Relaxed structures from a DFT study of the aqueous equilibrium [TaO(OH)3(H2O)2] + NH2OH ⇌ [Ta(NH2O)(OH)4(H2O)] + H2O; ligand, in any protonation state: hydroxylamine

They can include metastable forms and fragments. Learned potentials proposed many of the starting structures.

A dissolved species (8 H, 1 N, 6 O and 1 Ta atoms, singlet), relaxed in B3LYP-D4 in a continuum of water:
16
pbc="F F F"
Ta -0.13 0.344 -0.756
N 1.046 -0.585 1.942
O 1.38 -0.356 0.616
H 1.325 -1.535 2.229
H 0.009 -0.477 2.042
O -0.081 2.14 0.045
O -0.555 -1.469 -1.401
O -1.389 1.083 -2.086
O -1.325 -0.087 0.827
O 1.493 0.506 -1.826
H 1.521 0.091 2.56
H -0.789 2.558 0.552
H -1.367 -1.973 -1.255
H -1.766 0.466 -2.731
H -1.763 -0.951 0.813
H 2.39 0.246 -1.57

A dissolved species (6 H, 1 N, 5 O and 1 Ta atoms, singlet), relaxed in B3LYP-D4 in a continuum of water:
13
pbc="F F F"
Ta -0.635 0.204 -0.796
N 1.036 -1.234 1.362
O 0.919 -1.016 -0.003
H 0.694 -2.174 1.616
H 0.46 -0.508 1.852
O -0.578 0.765 1.131
O -1.997 -0.902 -1.019
O -1.458 1.908 -1.323
O 0.487 -0.012 -2.396
H 2.021 -1.157 1.652
H -1.384 1.137 1.52
H -0.986 2.744 -1.187
H 1.422 0.244 -2.409

A dissolved species (8 H, 1 N, 6 O and 1 Ta atoms, singlet), relaxed in B3LYP-D4 in a continuum of water:
16
pbc="F F F"
Ta -0.692 -0.87 -0.178
N 2.21 0.02 0.384
O 1.34 -0.347 -0.631
H 1.644 0.115 1.265
H 2.67 0.914 0.161
O -0.082 -0.142 1.615
O -0.806 -0.784 -2.154
O -2.617 -0.693 0.237
O -0.955 1.566 -0.469
O -0.561 -2.623 0.061
H 2.94 -0.696 0.519
H -0.244 -0.717 2.377
H -0.68 0.043 -2.64
H -3.016 0.189 0.242
H -0.779 2.061 0.347
H -0.372 1.962 -1.136

A dissolved species (8 H, 1 N, 6 O and 1 Ta atoms, singlet), relaxed in B3LYP-D4 in a continuum of water:
16
pbc="F F F"
Ta 0.376 0.228 0.299
N -1.628 -0.225 1.111
O -0.732 0.353 2.021
H -2.445 0.375 0.959
H -1.908 -1.166 1.408
O 0.731 -1.667 0.679
O 1.865 0.317 -1.035
O -0.495 1.791 -0.494
O -0.572 -0.788 -1.571
O 1.63 1.1 1.556
H 0.509 -2.393 0.08
H 2.769 0.084 -0.784
H -1.161 1.815 -1.195
H -1.439 -0.459 -1.859
H 0.014 -0.696 -2.341
H 2.486 1.33 1.165

A dissolved species (6 H, 1 N, 5 O and 1 Ta atoms, singlet), relaxed in B3LYP-D4 in a continuum of water:
13
pbc="F F F"
Ta -0.392 0.884 0.027
N 1.54 0.357 0.932
O 0.39 0.167 1.754
H 2.023 -0.534 0.777
H 2.174 1.04 1.358
O 0.158 0.901 -1.855
O -0.457 2.624 0.344
O -0.159 -1.518 -0.413
O -2.282 0.413 0.189
H 0.595 0.144 -2.272
H -0.56 -1.856 -1.23
H -0.467 -2.109 0.293
H -2.563 -0.511 0.096

A dissolved species (6 H, 1 N, 5 O and 1 Ta atoms, singlet), relaxed in B3LYP-D4 in a continuum of water:
13
pbc="F F F"
Ta -0.367 -0.204 0.214
N 0.859 0.041 -1.617
O 0.227 -1.227 -1.413
H 1.877 -0.08 -1.653
H 0.52 0.46 -2.489
O 1.277 -0.645 1.159
O -1.87 0.615 -0.709
O -1.467 -1.508 1.132
O -0.231 1.579 1.085
H -1.104 -2.197 1.71
H -2.166 1.535 -0.747
H 1.891 -0.142 1.712
H 0.554 1.775 1.616

A dissolved species (8 H, 1 N, 6 O and 1 Ta atoms, singlet), relaxed in B3LYP-D4 in a continuum of water:
16
pbc="F F F"
Ta 0.238 -0.753 0.195
N -0.552 1.489 0.48
O -1.204 2.029 -0.659
H -1.226 1.537 1.251
H 0.211 2.131 0.719
O 0.564 -0.53 2.089
O -0.403 -0.272 -1.67
O 1.919 0.093 -0.328
O -1.648 -1.215 0.431
O 0.844 -2.584 -0.019
H 0.49 0.166 2.756
H 1.76 -2.803 -0.248
H -1.089 1.299 -1.321
H -2.346 -1.121 -0.233
H 2.161 0.587 -1.124
H 0.282 -0.054 -2.319

A dissolved species with 12 outer waters (32 H, 1 N, 18 O and 1 Ta atoms, singlet), relaxed in B3LYP-D4 in a continuum of water:
52
pbc="F F F"
Ta -0.257 1.061 0.938
N -2.075 0.344 1.944
O -1.207 1.107 2.735
H -2.991 0.79 1.849
H -2.158 -0.627 2.273
O 0.409 -0.747 1.19
O 1.089 1.529 -0.517
O -1.451 2.544 0.339
O -1.23 0.093 -0.865
O 1.071 1.949 2.129
H 0.109 -1.641 0.896
H 1.973 1.806 -0.205
H -1.299 2.917 -0.541
H -1.463 0.709 -1.623
H -0.783 -0.69 -1.286
H 1.96 2.1 1.758
O 1.589 0.818 4.572
H 1.394 1.229 3.693
H 2.515 1.041 4.744
O -1.837 1.702 -2.88
H -1.039 2.292 -2.887
H -1.815 1.228 -3.725
O 0.386 3.203 -2.511
H 1.064 3.157 -3.201
H 0.707 2.603 -1.785
O -2.669 -2.705 1.592
H -3.127 -2.175 0.906
H -1.809 -2.939 1.188
O -3.776 -0.874 -0.31
H -4.151 -1.27 -1.111
H -2.871 -0.58 -0.567
O 3.08 -1.075 0.556
H 2.162 -0.907 0.881
H 2.978 -0.978 -0.415
O 3.573 1.698 0.822
H 4.411 2.03 0.467
H 3.612 0.717 0.76
O 2.493 -3.807 0.902
H 2.96 -4.351 0.249
H 2.827 -2.891 0.759
O -4.226 2.017 -0.086
H -3.281 2.243 0.058
H -4.218 1.046 -0.193
O 2.163 -0.445 -2.032
H 2.618 -0.072 -2.802
H 1.726 0.321 -1.571
O -0.167 -3.27 0.324
H 0.747 -3.584 0.525
H -0.138 -2.983 -0.616
O -0.031 -1.981 -2.101
H -0.379 -2.187 -2.981
H 0.834 -1.514 -2.238

A dissolved species with 12 outer waters (32 H, 1 N, 18 O and 1 Ta atoms, singlet), relaxed in B3LYP-D4 in a continuum of water:
52
pbc="F F F"
Ta 0.883 -0.558 0.614
N -1.056 -1.168 1.439
O -0.206 -0.537 2.363
H -1.914 -0.629 1.29
H -1.248 -2.136 1.726
O 1.381 -2.434 1.022
O 2.455 -0.38 -0.668
O -0.115 0.955 -0.115
O 0.062 -1.538 -1.268
O 2.063 0.499 1.801
H 1.591 -3.051 0.289
H 2.552 -1.092 -1.319
H -1.037 0.884 -0.474
H -0.902 -1.805 -1.197
H 0.093 -0.924 -2.054
H 2.951 0.726 1.46
O -2.544 -1.992 -1.068
H -2.955 -2.317 -1.883
H -2.754 -1.023 -1.031
O 1.528 1.724 4.199
H 1.72 1.277 3.338
H 0.583 1.937 4.142
O -2.302 1.703 -3.396
H -2.066 2.64 -3.48
H -1.443 1.219 -3.434
O 2.106 1.687 -2.431
H 2.309 1 -1.747
H 2.895 1.727 -2.993
O -2.694 0.7 -0.881
H -2.74 1.21 -1.722
H -3.144 1.201 -0.159
O -1.394 1.92 2.989
H -0.978 1.045 2.822
H -0.894 2.532 2.4
O -3.677 1.798 1.419
H -2.886 1.859 2.012
H -4.067 2.685 1.428
O 1.724 -3.769 -1.44
H 1.059 -3.065 -1.604
H 1.25 -4.603 -1.577
O 0.073 3.364 1.108
H 0.049 2.526 0.58
H -0.455 3.996 0.598
O -0.383 -3.906 2.525
H -0.649 -4.664 1.984
H 0.334 -3.466 2.006
O 0.041 0.198 -3.347
H 0.811 0.789 -3.127
H 0.256 -0.201 -4.204
O 4.574 0.877 0.415
H 3.941 0.332 -0.115
H 5.221 0.246 0.763

A dissolved species with 12 outer waters (32 H, 1 N, 18 O and 1 Ta atoms, singlet), relaxed in B3LYP-D4 in a continuum of water:
52
pbc="F F F"
Ta -0.483 1.221 -1.139
N 0.38 0.821 1.825
O 0.844 1.225 0.576
H 0.666 -0.168 1.986
H -0.656 0.859 1.816
O -0.689 3.129 -0.88
O -0.286 -0.823 -1.013
O -1.698 1.093 -2.644
O -1.894 0.915 0.299
O 1.175 1.259 -2.127
H 0.773 1.468 2.542
H -0.535 3.615 -0.031
H -1.084 -1.272 -0.666
H -1.729 0.282 -3.205
H -2.261 0.011 0.383
H 1.916 0.62 -2.255
O 4.104 1.995 2.07
H 4.706 1.676 2.759
H 3.884 1.199 1.53
O 0.8 -2.158 -2.979
H 0.393 -1.705 -2.176
H 0.797 -3.105 -2.775
O -3.431 -2.656 -2.313
H -3.363 -3.604 -2.5
H -2.808 -2.225 -2.946
O -2.657 -1.803 0.189
H -2.969 -2.216 -0.652
H -2.241 -2.508 0.729
O 1.024 -1.895 1.195
H 0.329 -2.512 1.503
H 0.665 -1.541 0.346
O -2.684 2.811 2.045
H -2.465 2.078 1.409
H -2.815 2.375 2.9
O 1.723 2.944 3.046
H 1.821 3.145 3.989
H 2.62 2.654 2.737
O -0.376 4.266 1.605
H -1.177 3.775 1.908
H 0.375 3.85 2.076
O 3.127 -0.651 -2.357
H 2.445 -1.333 -2.539
H 3.231 -0.621 -1.38
O 3.206 -0.066 0.404
H 2.947 -0.879 0.87
H 2.351 0.44 0.36
O -1.659 -1.332 -3.996
H -1.783 -1.393 -4.956
H -0.756 -1.687 -3.813
O -1.193 -3.54 1.857
H -1.112 -4.474 1.607
H -1.498 -3.555 2.778

A dissolved species with 12 outer waters (32 H, 1 N, 18 O and 1 Ta atoms, singlet), relaxed in B3LYP-D4 in a continuum of water:
52
pbc="F F F"
Ta -0.874 1.163 -0.69
N 0.277 0.216 2.036
O 0.633 0.73 0.798
H 0.494 -0.797 2.054
H -0.747 0.351 2.161
O -0.708 3.036 -0.16
O -1.127 -0.842 -0.809
O -2.258 1.539 -2.01
O -2.11 0.949 0.94
O 0.617 1.071 -1.88
H 0.799 0.73 2.774
H -0.586 3.376 0.767
H -1.898 -1.226 -0.333
H -2.622 0.869 -2.606
H -2.66 0.147 0.959
H 1.568 0.775 -1.885
O -3.627 -3.348 -1.813
H -3.531 -4.301 -1.668
H -2.815 -3.076 -2.313
O 0.741 -2.254 0.555
H 0.349 -3.118 0.752
H 0.053 -1.771 0.02
O -3.381 -1.82 0.455
H -3.549 -2.43 -0.307
H -3.18 -2.401 1.205
O -2.599 2.506 3.076
H -2.467 1.898 2.298
H -2.567 1.931 3.855
O 2.611 -2.402 -1.408
H 1.988 -2.397 -0.634
H 3.363 -2.95 -1.133
O 1.873 2.265 3.215
H 2.351 2.444 4.038
H 2.56 2.147 2.526
O 3.256 1.309 0.857
H 2.296 1.06 0.793
H 3.679 0.555 1.296
O -0.303 3.863 2.392
H -1.09 3.413 2.78
H 0.47 3.345 2.705
O 1.033 -3.58 -3.369
H 1.628 -3.198 -2.681
H 1.008 -4.53 -3.175
O -1.433 -2.292 -3.071
H -1.255 -1.7 -2.296
H -0.598 -2.8 -3.187
O 3.17 0.285 -1.815
H 3.058 -0.683 -1.661
H 3.392 0.656 -0.934
O 1.717 4.126 -1.074
H 2.138 3.432 -1.602
H 0.862 3.727 -0.794
